Relaxed structures from a DFT study of these cases:
- the reaction O-H* + MoO2Cl2 → O-MoO2Cl* + HCl at a full inhibitor layer of aniline (bound by aniline + OH* → C6H6N* + H2O; 3.4 per nm²), less one molecule per cell, on amorphous SiO2 with 4.1 OH per nm²
- MoO2Cl2 adsorbed on a full inhibitor layer of aniline (bound by aniline + OH* → C6H6N* + H2O; 3.4 per nm²), less one molecule per cell, on amorphous SiO2 with 4.1 OH per nm²
- the reaction [C6H5N]H* + MoO2Cl2 → [C6H5N]MoO2Cl* + HCl at a full inhibitor layer of aniline (bound by aniline + OH* → C6H6N* + H2O; 3.4 per nm²) on amorphous SiO2 with 4.1 OH per nm²
- the reaction [C6H6N]* + MoO2Cl2 → Cl* + [C6H6N]MoO2Cl at a full inhibitor layer of aniline (bound by aniline + OH* → C6H6N* + H2O; 3.4 per nm²), less one molecule per cell, on amorphous SiO2 with 4.1 OH per nm²
- the reaction O-H* + MoO2Cl2 → O-MoO2Cl* + HCl at a full inhibitor layer of aniline (bound by aniline + OH* → C6H6N* + H2O; 3.4 per nm²) on amorphous SiO2 with 4.1 OH per nm²
- MoO2Cl2 adsorbed on a full inhibitor layer of aniline (bound by aniline + OH* → C6H6N* + H2O; 3.4 per nm²) on amorphous SiO2 with 4.1 OH per nm²

They can include metastable forms and reference structures, such as a clean host or a free molecule. Learned potentials proposed many of the starting structures, and made any amorphous part.

A slab (C30Cl2H37MoN5O57Si29), relaxed in r2SCAN+rVV10 with the first 34 atoms held:
161
Lattice="12.0481 0 0 -0.1842 12.0409 0 0 0 30" pbc="T T F"
H 6.495 8.504 6
H 1.397 2.37 6.221
H 5.891 4.253 6.189
H 11.44 11.547 6.235
O 0.269 11.591 6.618
O 0.771 2.226 6.933
O 8.161 3.645 7.092
H 10.633 4.226 7.212
Si 6.606 3.958 7.436
Si 6.571 8.685 7.449
Si 0.771 0.764 7.654
O 7.192 10.182 7.744
H 2.94 4.14 7.884
Si 9.444 3.98 8.027
O 5.941 2.668 8.148
O 7.549 7.546 8.092
O 5.076 8.57 8.086
O 2.237 0.405 8.21
O 6.488 5.182 8.481
O 9.145 0.083 8.704
O 11.695 0.874 8.784
O 9.067 5.368 8.81
O 3.884 10.753 8.875
O 9.703 2.679 8.951
Si 7.654 6.183 8.968
Si 7.948 10.878 9.001
Si 3.326 0.06 9.346
Si 10.2 1.178 9.301
Si 4.285 9.267 9.312
O 8.806 9.659 9.647
O 2.968 8.441 9.835
O 6.863 11.426 10.101
O 5.329 9.28 10.562
O 2.308 11.819 10.685
Si 3.008 4.302 9.325
O 3.034 5.897 9.438
O 4.472 1.161 9.662
Si 5.352 2.518 9.654
O 4.368 3.74 9.994
O 1.79 3.611 10.146
O 7.343 6.441 10.528
Si 2.851 7.014 10.561
O 6.543 2.639 10.754
O 10.312 1.092 10.914
O 1.391 6.748 11.226
Si 9.215 9.5 11.215
O 10.673 10.083 11.529
O 11.734 3.237 11.559
O 4.134 7.019 11.567
Si 1.303 3.313 11.665
O 9.029 7.991 11.734
Si 7.092 11.489 11.704
O 9.03 3.175 11.786
Si 10.44 2.355 11.939
Si 4.977 8.383 11.911
Si 7.576 2.473 11.982
Si 7.698 7.083 11.961
Si 2.018 0.297 12.14
O 7.861 0.886 12.113
O 8.2 10.395 12.095
O 1.999 1.935 12.211
O 0.319 11.873 12.395
O 6.425 7.959 12.488
O 1.684 4.578 12.637
Si 1.141 6.125 12.711
O 5.858 11.189 12.697
O 3.981 9.231 12.854
Si 11.378 10.695 12.853
O 8.037 5.967 13.074
O 11.684 6.099 13.33
O 2.759 11.604 13.255
O 6.997 2.908 13.438
O 0.155 9.438 13.438
O 10.685 1.883 13.458
O 1.883 7.249 13.627
H 5.9 5.284 13.877
Si 3.373 10.257 13.945
O 10.329 11.373 13.924
H 3.671 4.362 14.245
H 7.983 10.154 14.184
Si 1.113 8.496 14.35
Si 5.94 11.264 14.342
Si 10.184 0.812 14.574
O 6.111 0.786 14.719
C 5.312 5.646 14.712
Si 8.335 6.157 14.671
Si 7.189 1.968 14.763
O 9.747 6.926 14.85
O 8.647 1.292 14.878
C 4.043 5.126 14.92
Si 11.297 6.483 14.895
O 2.279 9.484 14.858
N 7.303 10.416 14.885
O 4.558 10.687 14.939
H 11.537 4.231 15.442
O 8.407 4.695 15.379
N 7.127 7.097 15.413
O 0.107 7.784 15.402
H 0.651 11.348 15.489
C 5.818 6.641 15.565
H 9.74 9.695 15.625
H 6.078 3.67 15.769
N 11.683 5.139 15.868
H 3.996 2.722 16.042
C 3.251 5.587 15.962
H 7.397 7.841 16.044
N 10.88 1.023 16.11
H 2.272 5.165 16.136
N 6.652 2.913 16.166
C 7.722 10.18 16.201
C 9.045 9.793 16.45
C 0.422 11.42 16.546
H 10.301 1.667 16.646
C 5.004 7.124 16.594
C 3.734 6.598 16.785
C 4.413 2.173 16.877
C 11.661 0.256 16.983
C 5.788 2.165 17.084
H 0.274 2.898 17.071
H 1.915 9.996 17.112
H 5.8 10.554 17.108
C 0.141 5.038 17.178
Mo 8.141 4.283 17.266
H 5.392 7.881 17.266
C 6.834 10.277 17.277
C 1.141 10.665 17.466
H 2.514 1.462 17.563
H 3.128 6.956 17.608
H 0.144 7.151 17.615
C 3.583 1.47 17.736
C 0.447 3.774 17.688
C 9.472 9.53 17.743
O 9.09 2.962 17.754
H 10.505 9.247 17.909
C 0.379 6.16 17.978
Cl 9.228 6.157 17.977
C 6.337 1.454 18.141
H 7.408 1.446 18.3
O 6.797 4.458 18.293
C 11.441 0.393 18.36
C 7.271 9.99 18.565
H 10.68 1.086 18.704
C 4.122 0.775 18.813
C 8.588 9.624 18.811
C 0.897 10.782 18.829
C 5.495 0.775 19.012
C 0.986 3.635 18.959
C 0.926 6.008 19.244
H 1.215 2.642 19.329
H 5.709 5.548 19.341
C -0.064 11.685 19.269
H 6.562 10.04 19.383
H 3.468 0.239 19.49
H 1.463 10.188 19.537
C 1.238 4.751 19.746
H 1.111 6.892 19.845
H 8.916 9.396 19.817
H 5.924 0.244 19.852
Cl 5.131 6.36 20.174
H 11.787 11.801 20.329
H 1.675 4.644 20.73

A slab (C30ClH36MoN5O57Si29), relaxed in r2SCAN+rVV10 with the first 34 atoms held:
159
Lattice="12.0481 0 0 -0.1842 12.0409 0 0 0 30" pbc="T T F"
H 6.495 8.504 6
H 1.397 2.37 6.221
H 5.891 4.253 6.189
H 11.44 11.547 6.235
O 0.269 11.591 6.618
O 0.771 2.226 6.933
O 8.161 3.645 7.092
H 10.633 4.226 7.212
Si 6.606 3.958 7.436
Si 6.571 8.685 7.449
Si 0.771 0.764 7.654
O 7.192 10.182 7.744
H 2.94 4.14 7.884
Si 9.444 3.98 8.027
O 5.941 2.668 8.148
O 7.549 7.546 8.092
O 5.076 8.57 8.086
O 2.237 0.405 8.21
O 6.488 5.182 8.481
O 9.145 0.083 8.704
O 11.695 0.874 8.784
O 9.067 5.368 8.81
O 3.884 10.753 8.875
O 9.703 2.679 8.951
Si 7.654 6.183 8.968
Si 7.948 10.878 9.001
Si 3.326 0.06 9.346
Si 10.2 1.178 9.301
Si 4.285 9.267 9.312
O 8.806 9.659 9.647
O 2.968 8.441 9.835
O 6.863 11.426 10.101
O 5.329 9.28 10.562
O 2.308 11.819 10.685
Si 3.009 4.3 9.326
O 3.036 5.896 9.436
O 4.472 1.161 9.662
Si 5.353 2.517 9.655
O 4.369 3.74 9.995
O 1.791 3.608 10.147
O 7.341 6.442 10.527
Si 2.853 7.013 10.559
O 6.545 2.639 10.754
O 10.313 1.093 10.914
O 1.394 6.745 11.225
Si 9.213 9.497 11.215
O 10.672 10.078 11.53
O 11.736 3.237 11.564
O 4.136 7.018 11.566
Si 1.305 3.31 11.666
O 9.027 7.988 11.734
Si 7.092 11.489 11.704
O 9.031 3.173 11.791
Si 10.441 2.354 11.942
Si 4.977 8.383 11.911
Si 7.576 2.473 11.985
Si 7.695 7.08 11.962
Si 2.018 0.294 12.141
O 7.862 0.885 12.114
O 8.197 10.392 12.094
O 1.999 1.932 12.213
O 0.318 11.868 12.394
O 6.425 7.961 12.488
O 1.694 4.575 12.637
Si 1.148 6.121 12.71
O 5.855 11.191 12.695
O 3.981 9.229 12.855
Si 11.377 10.691 12.853
O 8.028 5.964 13.074
O 11.691 6.092 13.326
O 2.758 11.601 13.256
O 6.992 2.906 13.44
O 0.155 9.434 13.439
O 10.687 1.878 13.46
O 1.887 7.246 13.627
H 5.867 5.311 13.934
Si 3.373 10.255 13.946
O 10.327 11.369 13.923
H 7.956 10.112 14.168
Si 1.115 8.492 14.349
Si 5.938 11.267 14.339
H 3.627 4.434 14.37
Si 10.181 0.807 14.574
O 6.11 0.786 14.725
Si 8.335 6.156 14.67
Si 7.188 1.971 14.768
C 5.3 5.699 14.773
O 9.753 6.918 14.838
O 8.645 1.292 14.876
Si 11.302 6.474 14.889
O 2.28 9.481 14.859
N 7.305 10.421 14.877
O 4.559 10.686 14.939
C 4.027 5.205 15.02
H 11.549 4.223 15.429
O 8.387 4.7 15.379
N 7.151 7.133 15.406
O 0.111 7.776 15.401
H 0.654 11.356 15.483
C 5.84 6.704 15.593
H 9.717 9.591 15.577
H 6.096 3.681 15.779
N 11.693 5.129 15.859
H 4.006 2.659 15.967
H 7.452 7.872 16.03
N 10.871 1.014 16.113
C 3.266 5.704 16.067
N 6.654 2.911 16.172
C 7.752 10.225 16.188
H 2.286 5.301 16.272
C 9.058 9.772 16.417
C 0.429 11.427 16.54
C 5.05 7.234 16.619
H 10.287 1.654 16.65
C 4.405 2.158 16.84
C 3.777 6.734 16.848
C 11.662 0.254 16.981
C 5.773 2.18 17.087
H 0.262 2.884 17.062
H 1.937 10.017 17.1
H 5.886 10.763 17.133
C 0.134 5.024 17.173
Mo 8.161 4.274 17.279
H 5.462 8.014 17.251
C 6.908 10.432 17.284
H 2.494 1.454 17.504
C 1.158 10.677 17.458
H 0.144 7.136 17.614
C 3.557 1.484 17.706
C 0.43 3.757 17.683
H 3.182 7.133 17.662
C 9.511 9.55 17.708
O 9.115 2.947 17.754
H 10.531 9.216 17.858
C 0.367 6.143 17.98
Cl 9.242 6.166 17.971
C 6.298 1.524 18.19
O 6.835 4.43 18.309
C 11.446 0.389 18.359
H 7.364 1.541 18.381
C 7.373 10.193 18.571
H 10.679 1.074 18.706
C 4.072 0.848 18.831
C 8.671 9.755 18.796
C 0.919 10.793 18.822
C 0.946 3.612 18.963
C 5.439 0.875 19.068
H 1.167 2.617 19.332
C 0.887 5.985 19.255
C -0.05 11.686 19.266
H 6.699 10.343 19.407
H 3.405 0.338 19.514
H 1.493 10.205 19.528
C 1.183 4.724 19.759
H 9.023 9.567 19.802
H 5.849 0.393 19.947
H 1.058 6.866 19.863
H 11.804 11.802 20.326
H 1.593 4.61 20.755

A slab (C30Cl2H37MoN5O57Si29), relaxed in r2SCAN+rVV10 with the first 34 atoms held:
161
Lattice="12.0481 0 0 -0.1842 12.0409 0 0 0 30" pbc="T T F"
H 6.495 8.504 6
H 1.397 2.37 6.221
H 5.891 4.253 6.189
H 11.44 11.547 6.235
O 0.269 11.591 6.618
O 0.771 2.226 6.933
O 8.161 3.645 7.092
H 10.633 4.226 7.212
Si 6.606 3.958 7.436
Si 6.571 8.685 7.449
Si 0.771 0.764 7.654
O 7.192 10.182 7.744
H 2.94 4.14 7.884
Si 9.444 3.98 8.027
O 5.941 2.668 8.148
O 7.549 7.546 8.092
O 5.076 8.57 8.086
O 2.237 0.405 8.21
O 6.488 5.182 8.481
O 9.145 0.083 8.704
O 11.695 0.874 8.784
O 9.067 5.368 8.81
O 3.884 10.753 8.875
O 9.703 2.679 8.951
Si 7.654 6.183 8.968
Si 7.948 10.878 9.001
Si 3.326 0.06 9.346
Si 10.2 1.178 9.301
Si 4.285 9.267 9.312
O 8.806 9.659 9.647
O 2.968 8.441 9.835
O 6.863 11.426 10.101
O 5.329 9.28 10.562
O 2.308 11.819 10.685
Si 3.025 4.301 9.322
O 3.083 5.898 9.421
O 4.477 1.155 9.658
Si 5.36 2.509 9.664
O 4.379 3.733 9.996
O 1.795 3.63 10.138
O 7.32 6.444 10.529
Si 2.87 7.008 10.542
O 6.526 2.613 10.803
O 10.314 1.09 10.908
O 1.399 6.739 11.174
Si 9.189 9.474 11.219
O 11.713 3.255 11.522
O 10.646 10.056 11.523
Si 1.283 3.314 11.644
O 4.131 7.024 11.576
O 9.002 7.964 11.742
Si 7.092 11.48 11.707
O 9.024 3.173 11.787
Si 10.439 2.357 11.924
Si 4.955 8.399 11.916
Si 7.597 2.432 12.003
Si 7.65 7.085 11.97
Si 1.997 0.294 12.132
O 7.917 0.856 12.102
O 8.157 10.348 12.102
O 1.944 1.927 12.185
O 0.299 11.851 12.355
O 6.4 7.988 12.507
O 1.641 4.576 12.627
Si 1.131 6.128 12.652
O 5.848 11.261 12.714
O 3.96 9.257 12.842
Si 11.388 10.659 12.826
O 7.915 5.983 13.112
O 11.657 6.143 13.219
O 2.731 11.601 13.245
O 10.698 1.865 13.431
O 0.19 9.402 13.371
O 7.055 2.815 13.498
H 5.471 3.41 13.625
O 1.889 7.216 13.598
Cl 4.198 3.472 13.921
Si 3.347 10.268 13.949
O 10.355 11.32 13.925
H 7.889 10.019 14.234
Si 1.131 8.475 14.317
Si 5.915 11.295 14.358
H 5.288 5.862 14.489
Si 10.261 0.774 14.55
Si 8.348 6.108 14.679
O 6.093 0.805 14.845
Si 11.299 6.48 14.79
O 9.755 6.918 14.823
O 8.714 1.188 14.886
Si 7.284 1.933 14.893
O 2.271 9.469 14.856
N 7.277 10.45 14.913
O 4.543 10.692 14.93
O 8.583 4.557 15.117
H -0.038 4.274 15.226
O 0.099 7.773 15.349
H 3.016 5.709 15.42
C 5.048 6.369 15.416
N 11.736 5.117 15.713
N 7.366 7.086 15.662
H 9.583 9.421 15.748
H 11.875 10.559 15.702
C 3.761 6.3 15.937
N 11.121 1.04 15.993
Cl 3.052 1.149 16.044
H 8.723 4.45 16.068
C 6.04 7.067 16.102
H 7.92 7.769 16.169
C 7.724 10.397 16.233
N 6.765 2.684 16.324
H 10.853 1.924 16.414
C 8.961 9.818 16.544
C 0.111 11.042 16.626
C 11.898 0.294 16.892
Mo 4.907 2.157 16.919
H 1.425 3.501 16.929
C 0.046 5.15 17.07
C 3.426 6.966 17.108
H 5.959 11.312 17.081
C 5.706 7.734 17.287
H 1.225 9.355 17.328
C 6.944 10.909 17.276
C 7.543 3.187 17.403
H 6.47 5.042 17.515
H 10.803 6.814 17.542
H 2.422 6.896 17.511
H 8.72 1.394 17.608
O 4.276 3.58 17.559
C 0.974 4.242 17.583
C 0.887 10.36 17.556
C 4.408 7.695 17.772
H 6.477 8.271 17.829
C 7.278 4.454 17.932
C 11.546 6.117 17.919
C 9.395 9.753 17.863
C 8.55 2.4 17.977
C 0.2 0.881 18.113
H 10.362 9.312 18.078
O 5.225 1.195 18.265
H 11.932 1.896 18.32
C 7.398 10.863 18.586
H 4.17 8.22 18.69
C 1.231 10.946 18.766
C 1.35 4.307 18.917
C 8.624 10.28 18.892
C 0.971 0.195 19.036
C 9.289 2.893 19.046
C 8.031 4.939 18.993
C 11.944 6.187 19.245
H 2.089 3.606 19.288
H 7.816 5.927 19.385
H 6.773 11.283 19.365
H 10.05 2.268 19.496
H 1.841 10.41 19.481
C 9.039 4.163 19.553
C 0.821 5.282 19.755
H 11.516 6.95 19.886
H 8.976 10.244 19.915
H 1.235 0.68 19.969
H 9.626 4.54 20.38
H 1.132 5.341 20.791

A slab (C30ClH36MoN5O57Si29), relaxed in r2SCAN+rVV10 with the first 34 atoms held:
159
Lattice="12.0481 0 0 -0.1842 12.0409 0 0 0 30" pbc="T T F"
H 6.495 8.504 6
H 1.397 2.37 6.221
H 5.891 4.253 6.189
H 11.44 11.547 6.235
O 0.269 11.591 6.618
O 0.771 2.226 6.933
O 8.161 3.645 7.092
H 10.633 4.226 7.212
Si 6.606 3.958 7.436
Si 6.571 8.685 7.449
Si 0.771 0.764 7.654
O 7.192 10.182 7.744
H 2.94 4.14 7.884
Si 9.444 3.98 8.027
O 5.941 2.668 8.148
O 7.549 7.546 8.092
O 5.076 8.57 8.086
O 2.237 0.405 8.21
O 6.488 5.182 8.481
O 9.145 0.083 8.704
O 11.695 0.874 8.784
O 9.067 5.368 8.81
O 3.884 10.753 8.875
O 9.703 2.679 8.951
Si 7.654 6.183 8.968
Si 7.948 10.878 9.001
Si 3.326 0.06 9.346
Si 10.2 1.178 9.301
Si 4.285 9.267 9.312
O 8.806 9.659 9.647
O 2.968 8.441 9.835
O 6.863 11.426 10.101
O 5.329 9.28 10.562
O 2.308 11.819 10.685
Si 3.024 4.301 9.322
O 3.088 5.898 9.423
O 4.478 1.154 9.657
Si 5.363 2.508 9.664
O 4.373 3.728 9.998
O 1.789 3.634 10.135
O 7.321 6.451 10.524
Si 2.872 7.008 10.544
O 6.535 2.62 10.787
O 10.321 1.104 10.908
O 1.404 6.727 11.18
Si 9.184 9.482 11.221
O 11.726 3.269 11.549
O 10.641 10.068 11.522
Si 1.297 3.317 11.648
O 4.13 7.031 11.58
O 9.006 7.971 11.749
Si 7.088 11.497 11.708
O 9.021 3.181 11.795
Si 10.437 2.371 11.928
Si 4.97 8.397 11.921
Si 7.579 2.456 12.016
Si 7.665 7.072 11.967
Si 1.996 0.295 12.129
O 7.91 0.874 12.1
O 8.149 10.356 12.1
O 1.969 1.93 12.18
O 0.295 11.863 12.351
O 6.411 7.963 12.513
O 1.709 4.569 12.631
Si 1.163 6.113 12.663
O 5.842 11.278 12.716
Si 11.384 10.671 12.824
O 3.997 9.259 12.869
O 7.967 5.931 13.064
O 2.723 11.601 13.245
O 11.696 6.079 13.252
O 10.703 1.866 13.429
O 0.185 9.411 13.365
O 7.017 2.842 13.49
O 1.891 7.228 13.595
O 10.349 11.327 13.921
Si 3.351 10.277 13.953
H 7.842 10.023 14.174
Si 1.126 8.486 14.309
Si 5.905 11.325 14.361
Si 10.253 0.781 14.547
H 5.503 5.243 14.489
Si 8.401 5.975 14.629
O 6.11 0.834 14.835
Si 11.332 6.444 14.813
O 9.772 6.826 14.847
O 2.27 9.474 14.848
O 8.711 1.211 14.884
Si 7.287 1.975 14.859
N 7.257 10.438 14.885
O 4.518 10.758 14.944
O 8.699 4.417 15.019
Cl 3.318 2.365 15.088
H 3.122 5.189 15.098
H 0.122 4.297 15.333
C 5.123 5.916 15.253
O 0.088 7.778 15.337
C 3.777 5.893 15.597
N 7.346 6.864 15.617
H 9.532 9.274 15.59
N 11.788 5.117 15.786
H 8.984 4.317 15.938
C 5.983 6.812 15.897
H 11.655 10.457 15.853
N 11.101 1.02 16
H 7.82 7.593 16.139
C 7.75 10.325 16.184
N 6.781 2.703 16.339
H 10.845 1.9 16.434
C 8.967 9.676 16.424
C 3.267 6.754 16.561
C 0.109 11.027 16.622
Mo 4.889 2.235 16.735
C 12.029 0.333 16.798
H 2.218 6.726 16.825
C 5.469 7.671 16.874
H 1.62 3.746 17.083
C 0.074 5.237 17.147
H 6.075 11.314 17.126
C 4.122 7.646 17.194
H 1.228 9.349 17.332
C 7.037 10.839 17.273
C 7.62 3.164 17.393
H 6.138 8.361 17.377
O 4.775 0.744 17.521
H 8.737 1.328 17.491
H 10.673 6.785 17.529
C 1.011 10.401 17.475
H 6.622 5.052 17.603
C 1.082 4.451 17.708
C 9.453 9.549 17.72
C 0.592 1.028 17.849
C 8.626 2.329 17.891
O 4.441 3.373 17.889
C 11.478 6.187 17.944
H 3.742 8.329 17.945
H 10.409 9.064 17.878
H 0.347 2.072 18.004
C 7.429 4.425 17.963
C 1.628 11.098 18.504
C 7.537 10.714 18.56
C 1.5 0.401 18.685
C 8.746 10.069 18.798
C 9.447 2.767 18.925
C 1.439 4.615 19.039
C 8.254 4.852 18.994
H 2.343 10.607 19.152
H 10.216 2.106 19.309
C 11.86 6.364 19.266
H 2.242 4.011 19.444
H 8.1 5.835 19.422
H 6.964 11.126 19.384
H 1.97 0.969 19.479
C 9.269 4.03 19.475
C 0.813 5.577 19.824
H 9.136 9.98 19.804
H 11.358 7.115 19.866
H 9.916 4.371 20.272
H 1.108 5.716 20.857

A slab (C24Cl2H32MoN4O58Si29), relaxed in r2SCAN+rVV10 with the first 34 atoms held:
150
Lattice="12.0481 0 0 -0.1842 12.0409 0 0 0 30" pbc="T T F"
H 6.495 8.504 6
H 1.397 2.37 6.221
H 5.891 4.253 6.189
H 11.44 11.547 6.235
O 0.269 11.591 6.618
O 0.771 2.226 6.933
O 8.161 3.645 7.092
H 10.633 4.226 7.212
Si 6.606 3.958 7.436
Si 6.571 8.685 7.449
Si 0.771 0.764 7.654
O 7.192 10.182 7.744
H 2.94 4.14 7.884
Si 9.444 3.98 8.027
O 5.941 2.668 8.148
O 7.549 7.546 8.092
O 5.076 8.57 8.086
O 2.237 0.405 8.21
O 6.488 5.182 8.481
O 9.145 0.083 8.704
O 11.695 0.874 8.784
O 9.067 5.368 8.81
O 3.884 10.753 8.875
O 9.703 2.679 8.951
Si 7.654 6.183 8.968
Si 7.948 10.878 9.001
Si 3.326 0.06 9.346
Si 10.2 1.178 9.301
Si 4.285 9.267 9.312
O 8.806 9.659 9.647
O 2.968 8.441 9.835
O 6.863 11.426 10.101
O 5.329 9.28 10.562
O 2.308 11.819 10.685
Si 3.006 4.299 9.329
O 3.014 5.894 9.459
O 4.471 1.162 9.661
Si 5.356 2.517 9.66
O 4.371 3.742 9.991
O 1.791 3.6 10.146
O 7.304 6.461 10.514
Si 2.852 7.021 10.575
O 6.531 2.629 10.782
O 10.334 1.103 10.908
Si 9.206 9.483 11.216
O 1.408 6.778 11.28
O 10.67 10.043 11.535
O 11.729 3.268 11.567
O 4.136 7.03 11.579
Si 1.298 3.315 11.666
O 9.013 7.971 11.721
Si 7.098 11.482 11.709
O 9.025 3.175 11.798
Si 10.442 2.364 11.933
Si 7.666 7.089 11.949
Si 4.969 8.398 11.922
Si 7.586 2.44 11.995
Si 2.015 0.286 12.135
O 7.922 0.865 12.067
O 8.179 10.363 12.101
O 1.973 1.924 12.206
O 0.332 11.816 12.371
O 6.414 7.975 12.509
O 1.712 4.573 12.638
O 5.875 11.261 12.744
Si 1.191 6.122 12.755
O 3.976 9.246 12.87
Si 11.405 10.637 12.85
O 7.984 5.946 13.029
O 2.774 11.61 13.24
O 10.708 1.848 13.43
O 11.737 6.094 13.382
O 0.175 9.363 13.419
O 7.016 2.783 13.479
O 1.935 7.221 13.703
O 10.383 11.322 13.93
H 5.853 4.986 13.971
Si 3.356 10.272 13.962
H 7.957 10.095 14.23
H 1.013 1.412 14.444
H 3.578 4.169 14.377
Si 1.141 8.482 14.384
Si 5.934 11.259 14.394
Si 10.247 0.777 14.552
Si 8.449 6.005 14.587
O 8.679 1.074 14.849
Si 7.273 1.879 14.823
C 5.302 5.348 14.832
O 9.722 7.01 14.753
O 6.135 0.746 14.918
Si 11.259 6.553 14.886
O 2.261 9.515 14.892
N 7.244 10.311 14.914
O 9.014 4.527 14.969
O 4.536 10.695 14.958
H 3.379 1.581 15.126
C 4.009 4.891 15.06
O 0.131 7.773 15.448
C 1.283 1.332 15.489
H 8.44 3.98 15.561
N 7.224 6.652 15.573
H 10.847 4.565 15.651
C 5.895 6.263 15.714
H 9.656 9.582 15.707
C 2.61 1.456 15.88
O 11.436 5.292 15.931
H 6.426 3.702 15.957
N 10.983 1.041 16.058
N 7.123 2.977 16.132
C 3.269 5.352 16.141
C 7.625 10.056 16.234
H 2.267 4.982 16.322
H 7.551 7.27 16.305
C 0.274 1.159 16.438
C 8.942 9.67 16.517
H 10.341 1.215 16.82
C 5.135 6.75 16.784
C 3.838 6.301 16.986
H 5.686 10.452 17.098
C 2.956 1.428 17.225
H 8.156 0.75 17.284
C 6.713 10.166 17.292
H 3.992 1.531 17.527
C 7.234 2.69 17.513
H 5.58 7.472 17.461
O 10.412 3.595 17.716
O 9.443 6.172 17.694
C 0.625 1.136 17.793
H 3.274 6.687 17.826
C 9.332 9.394 17.819
C 7.827 1.516 17.977
H 10.355 9.09 18.008
H 6.285 4.537 18.07
C 1.951 1.276 18.175
Mo 10.624 5.153 18.329
C 6.762 3.63 18.432
H 11.895 1.012 18.539
Cl 0.661 6.036 18.566
C 7.118 9.889 18.591
C 8.424 9.498 18.868
H 2.202 1.259 19.23
C 7.975 1.308 19.343
H 6.397 9.98 19.395
H 8.438 0.39 19.684
C 6.903 3.405 19.792
H 8.728 9.275 19.883
C 7.52 2.249 20.258
H 6.534 4.145 20.492
Cl 10.097 4.968 20.512
H 7.64 2.083 21.321

A slab (C24Cl2H32MoN4O58Si29), relaxed in r2SCAN+rVV10 with the first 34 atoms held:
150
Lattice="12.0481 0 0 -0.1842 12.0409 0 0 0 30" pbc="T T F"
H 6.495 8.504 6
H 1.397 2.37 6.221
H 5.891 4.253 6.189
H 11.44 11.547 6.235
O 0.269 11.591 6.618
O 0.771 2.226 6.933
O 8.161 3.645 7.092
H 10.633 4.226 7.212
Si 6.606 3.958 7.436
Si 6.571 8.685 7.449
Si 0.771 0.764 7.654
O 7.192 10.182 7.744
H 2.94 4.14 7.884
Si 9.444 3.98 8.027
O 5.941 2.668 8.148
O 7.549 7.546 8.092
O 5.076 8.57 8.086
O 2.237 0.405 8.21
O 6.488 5.182 8.481
O 9.145 0.083 8.704
O 11.695 0.874 8.784
O 9.067 5.368 8.81
O 3.884 10.753 8.875
O 9.703 2.679 8.951
Si 7.654 6.183 8.968
Si 7.948 10.878 9.001
Si 3.326 0.06 9.346
Si 10.2 1.178 9.301
Si 4.285 9.267 9.312
O 8.806 9.659 9.647
O 2.968 8.441 9.835
O 6.863 11.426 10.101
O 5.329 9.28 10.562
O 2.308 11.819 10.685
Si 3.007 4.3 9.33
O 3.014 5.895 9.462
O 4.473 1.162 9.661
Si 5.358 2.516 9.662
O 4.372 3.742 9.991
O 1.789 3.608 10.151
O 7.306 6.457 10.517
Si 2.853 7.023 10.578
O 6.531 2.63 10.791
O 10.334 1.101 10.907
Si 9.215 9.475 11.209
O 1.412 6.782 11.287
O 10.69 10.027 11.485
O 11.731 3.261 11.579
O 4.139 7.03 11.579
Si 1.301 3.32 11.671
O 9.014 7.965 11.725
Si 7.109 11.476 11.708
O 9.029 3.167 11.812
Si 10.447 2.354 11.942
Si 4.969 8.4 11.922
Si 7.588 2.434 12.002
Si 7.663 7.088 11.954
Si 2.024 0.297 12.137
O 7.929 0.859 12.062
O 8.196 10.361 12.096
O 1.988 1.936 12.212
O 0.335 11.837 12.356
O 6.415 7.981 12.509
O 1.702 4.578 12.649
O 5.89 11.253 12.748
Si 1.187 6.129 12.763
Si 11.426 10.629 12.795
O 3.974 9.249 12.865
O 7.963 5.949 13.047
O 2.788 11.619 13.235
O 0.233 9.371 13.34
O 10.717 1.826 13.437
O 11.728 6.119 13.38
O 7.027 2.762 13.493
O 1.94 7.218 13.716
O 10.37 11.278 13.859
Si 3.365 10.281 13.959
H 5.867 4.912 14.051
H 7.971 10.079 14.219
H 3.574 4.138 14.423
Si 1.154 8.504 14.36
Si 5.951 11.244 14.397
Si 10.254 0.718 14.522
H 0.998 1.831 14.61
Si 8.442 6.019 14.601
O 9.699 7.046 14.741
O 8.694 1.03 14.836
Si 7.299 1.85 14.832
O 6.151 0.728 14.938
C 5.302 5.306 14.888
Si 11.244 6.612 14.871
O 2.267 9.533 14.889
N 7.262 10.291 14.908
O 9.051 4.562 14.997
O 4.554 10.68 14.955
C 3.997 4.873 15.097
H 3.391 1.681 15.211
O 0.1 7.849 15.407
C 1.301 1.327 15.52
H 8.444 3.961 15.503
N 7.215 6.633 15.612
H 10.813 4.666 15.736
H 9.707 9.647 15.684
C 5.883 6.248 15.75
C 2.642 1.264 15.875
N 11.013 0.883 16.028
H 6.487 3.66 16.038
O 11.446 5.381 15.951
N 7.214 2.952 16.142
C 3.234 5.382 16.141
C 7.671 10.074 16.227
H 2.219 5.039 16.302
H 7.533 7.285 16.319
C 0.324 0.788 16.36
C 9.003 9.74 16.502
H 10.397 0.816 16.828
C 5.101 6.775 16.787
C 3.793 6.349 16.972
C 3.031 0.681 17.075
H 5.728 10.413 17.105
H 4.078 0.642 17.346
H 8.1 0.665 17.314
C 6.769 10.177 17.295
H 5.536 7.519 17.448
C 7.576 2.752 17.498
C 0.717 0.198 17.565
O 9.653 6.381 17.75
H 3.204 6.771 17.778
C 9.422 9.517 17.805
C 2.058 0.154 17.918
C 8.061 1.531 17.965
H 7.083 4.778 18.015
H 10.457 9.246 17.984
O 0.307 6.761 18.142
Cl 11.433 3.459 18.166
H 11.824 11.821 18.222
C 7.468 3.831 18.378
Mo 11.069 5.704 18.376
C 7.202 9.955 18.596
C 8.526 9.624 18.864
H 2.16 11.74 18.859
C 8.461 1.407 19.291
H 6.489 10.041 19.409
H 8.833 0.45 19.638
C 7.854 3.691 19.702
H 8.853 9.443 19.881
C 8.366 2.483 20.164
H 7.763 4.536 20.373
Cl 10.754 5.779 20.617
H 8.68 2.381 21.195
